Relaxed structures: Fd-3m MgAl2O4(100) on F-43m GaAs(100)

1 cell of MgAl2O4(100) on 2 of GaAs(100), with [01-1] along [001]; the film is strained by −0.9% and −0.9% in the plane and +1.0% along its normal. The learned potential PET-MAD placed the film on the substrate, for up to three pairs of terminations. DFT then relaxed up to 6 Å on each side of the interface, with the rest of the substrate held and the rest of the film rigid, and the same atoms of each slab alone.

The interface (18 Al, 16 As, 16 Ga, 9 Mg and 36 O atoms), relaxed in r2SCAN+rVV10:
95
Lattice="3.9949 3.9949 0 -3.9949 3.9949 0 0 0 53.76" pbc="T T F"
Ga -3.994 3.994 6.695
As -0.006 2.286 6.79
As -0.003 5.702 6.79
Ga 1.994 1.995 8.298
Ga 1.993 5.991 8.297
As -2 3.992 9.745
As 1.999 3.991 9.744
Ga 0 0 11.153
Ga 0 3.995 11.153
As 0 1.998 12.565
As 0 5.992 12.565
Ga -1.997 1.997 13.977
Ga 1.998 1.998 13.977
As -1.998 3.995 15.39
As 1.997 3.995 15.39
Ga 0 0 16.802
Ga 0 3.995 16.802
As 0 1.998 18.215
As 0 5.992 18.215
Ga -1.997 1.997 19.627
Ga 1.998 1.998 19.627
As -1.998 3.995 21.04
As 1.997 3.995 21.04
Ga 0.002 3.994 22.429
Ga -0.003 7.984 22.462
As -0.007 2.02 23.847
As -0.022 5.963 23.856
Ga -2.011 2.032 25.239
Ga 1.976 2.044 25.275
As -2.199 3.986 26.716
As 2.304 4.061 26.676
Ga 0.054 4.043 27.468
O -0.203 5.741 28.308
Al 2.096 2.176 28.382
O 0.317 2.375 28.465
Mg 0.928 7.048 29.195
O 2.106 2.452 30.206
Al 0.113 2.35 30.306
O 0.032 0.381 30.434
O -1.779 2.189 30.453
O 0.351 4.147 30.457
Al 2.117 4.296 30.578
Mg -0.811 5.309 31.37
O 0.071 2.18 32.27
Al 0.204 0.318 32.412
Al -1.812 2.334 32.427
O 2.312 4.416 32.38
O -1.912 4.221 32.533
O 0.286 6.417 32.54
Mg 1.147 3.296 33.433
O -1.91 2.432 34.339
O -3.71 4.223 34.338
Al -1.812 4.326 34.46
Al 0.186 6.323 34.459
O 0.087 4.429 34.58
O -1.712 6.221 34.58
Mg -0.813 1.329 35.477
O -1.709 4.425 36.376
O 0.082 6.225 36.375
Al 2.182 2.328 36.496
Al 0.186 4.326 36.495
O 0.287 2.428 36.616
O 2.081 4.226 36.616
Mg -2.811 3.326 37.515
O 2.085 2.432 38.411
O 0.285 4.223 38.41
Al 0.186 2.328 38.532
Al 2.183 4.326 38.532
O 0.087 0.435 38.653
O -1.712 2.226 38.652
Mg -0.813 5.324 39.549
O 0.082 2.23 40.447
O 2.286 4.425 40.448
Al 0.186 0.331 40.567
Al -1.813 2.328 40.568
O -1.914 4.226 40.688
O 0.287 6.423 40.688
Mg 1.139 3.367 41.578
O -1.91 2.425 42.496
O -3.716 4.223 42.475
Al -1.817 4.338 42.592
Al 0.215 6.323 42.604
O -1.67 6.287 42.65
O 0.069 4.462 42.764
Mg -0.913 1.218 43.644
O -1.803 4.517 44.435
Al 2.163 2.417 44.457
O 0.313 2.325 44.705
O 0.035 6.261 44.715
O 1.917 4.181 44.834
Al 0.056 4.325 44.792
Mg -2.724 3.555 45.898
Al -0.09 2.115 46.446
O -0.741 3.679 46.528
O 0.317 0.659 47.088

The strained slab of Fd-3m MgAl2O4(100) alone (18 Al, 9 Mg and 36 O atoms), relaxed in r2SCAN+rVV10:
63
Lattice="3.9949 3.9949 0 -3.9949 3.9949 0 0 0 33.6" pbc="T T F"
O -0.168 6.461 7.22
O 0.806 1.42 7.788
Al -1.63 6.067 7.844
Mg -3.054 3.415 8.396
Al 0.173 2.194 9.514
O 0.325 4.054 9.474
O -1.765 2.176 9.611
O 2.176 2.45 9.599
O -0.014 0.335 9.875
Al 2.086 4.3 9.854
Mg -0.711 5.222 10.655
O 0.043 2.206 11.548
Al 0.166 0.321 11.718
Al -1.82 2.354 11.7
O 2.214 4.46 11.662
O -1.916 4.227 11.813
O 0.278 6.412 11.836
Mg 1.135 3.278 12.732
O -1.917 2.429 13.627
O -3.717 4.221 13.626
Al -1.819 4.324 13.748
Al 0.179 6.321 13.748
O 0.081 4.427 13.868
O -1.719 6.218 13.868
Mg -0.82 1.327 14.764
O -1.716 4.422 15.664
O 0.076 6.222 15.663
Al 2.175 2.325 15.784
Al 0.179 4.323 15.783
O 0.281 2.425 15.904
O 2.074 4.224 15.904
Mg -2.818 3.324 16.803
O 2.078 2.429 17.699
O 0.278 4.221 17.698
Al 0.179 2.326 17.82
Al 2.176 4.324 17.82
O 0.081 0.432 17.94
O -1.719 2.223 17.94
Mg -0.82 5.322 18.837
O 0.076 2.227 19.735
O 2.279 4.422 19.736
Al 0.179 0.328 19.855
Al -1.819 2.325 19.856
O -1.921 4.224 19.976
O 0.281 6.42 19.976
Mg 1.132 3.365 20.866
O -1.916 2.423 21.784
O -3.723 4.221 21.763
Al -1.824 4.336 21.88
O -1.676 6.285 21.938
Al 0.209 6.32 21.892
O 0.062 4.46 22.051
Mg -0.92 1.216 22.932
Al 2.156 2.414 23.745
O -1.81 4.514 23.723
O 0.306 2.322 23.993
O 0.028 6.258 24.003
O 1.91 4.179 24.122
Al 0.049 4.323 24.08
Mg -2.731 3.553 25.186
Al -0.097 2.113 25.734
O -0.747 3.676 25.816
O 0.31 0.657 26.376

The interface (18 Al, 16 As, 16 Ga, 9 Mg and 36 O atoms), relaxed in r2SCAN+rVV10:
95
Lattice="3.9949 3.9949 0 -3.9949 3.9949 0 0 0 56" pbc="T T F"
As 0.002 5.972 6.922
Ga -1.498 5.989 8.708
Ga 1.494 5.989 8.714
As -1.999 3.994 10.034
As 1.998 3.991 10.035
Ga 0 0.022 11.467
Ga -0.001 3.974 11.466
As 0 1.998 12.882
As 0 5.992 12.882
Ga -1.997 1.997 14.294
Ga 1.998 1.998 14.294
As -1.998 3.995 15.707
As 1.997 3.995 15.707
Ga 0 0 17.119
Ga 0 3.995 17.119
As 0 1.998 18.532
As 0 5.992 18.532
Ga -1.997 1.997 19.944
Ga 1.998 1.998 19.944
As -1.998 3.995 21.357
As 1.997 3.995 21.357
Ga 0 0 22.769
Ga 0 3.995 22.769
As -0.022 1.991 24.16
As 0.011 5.996 24.196
Ga 1.965 2.034 25.552
Ga 2.018 5.921 25.625
As -1.96 4.013 26.877
As 1.977 3.936 27.121
Ga -3.866 4.111 28.355
Ga -0.113 4.023 28.486
As -0.31 2.016 29.713
O -2.868 3.485 29.927
O -0.579 5.271 29.874
Al -2.228 5.043 30.373
Mg 0.551 6.193 31.164
O -2.39 5.44 32.169
Al -0.401 1.401 32.341
O -0.156 3.199 32.447
O -0.498 7.436 32.43
O 1.702 5.226 32.482
Al 1.614 3.329 32.554
Mg -1.322 4.34 33.394
O -0.438 1.224 34.281
O 1.794 3.443 34.375
Al 1.661 5.358 34.433
Al -0.317 7.345 34.418
O -2.432 3.254 34.54
O -0.233 5.454 34.548
Mg 0.636 2.336 35.449
O 1.566 5.461 36.346
O -0.234 7.252 36.346
Al -2.331 3.36 36.468
Al -0.332 5.357 36.467
O -0.431 3.464 36.588
O -2.23 5.255 36.588
Mg 2.663 4.358 37.484
O -2.227 3.459 38.383
O -0.436 5.259 38.383
Al -0.333 3.36 38.503
Al -2.331 5.357 38.503
O -0.231 1.462 38.624
O 1.562 3.261 38.624
Mg 0.665 6.356 39.522
O -0.234 3.257 40.418
O -2.429 5.461 40.418
Al -0.332 1.362 40.539
Al 1.665 3.36 40.54
O 1.764 5.255 40.66
O -0.431 7.459 40.66
Mg -1.332 4.358 41.556
O -0.436 1.264 42.455
O 1.768 3.459 42.456
Al 1.664 5.357 42.575
Al -0.333 7.355 42.575
O -2.433 3.261 42.696
O -0.231 5.457 42.696
Mg 0.621 2.402 43.586
O 1.567 5.454 44.504
O -0.24 7.252 44.483
Al -2.336 3.372 44.599
Al -0.303 5.357 44.611
O -2.188 5.321 44.658
O -0.449 3.496 44.771
Mg 2.564 4.247 45.652
O -2.322 3.551 46.442
Al -2.35 5.446 46.465
O -0.206 1.359 46.713
O -0.484 5.295 46.722
O 1.398 3.215 46.842
Al -0.463 3.359 46.8
Mg 0.752 6.585 47.905
Al -0.609 1.15 48.454
O -1.259 2.713 48.535
O -0.201 7.683 49.096
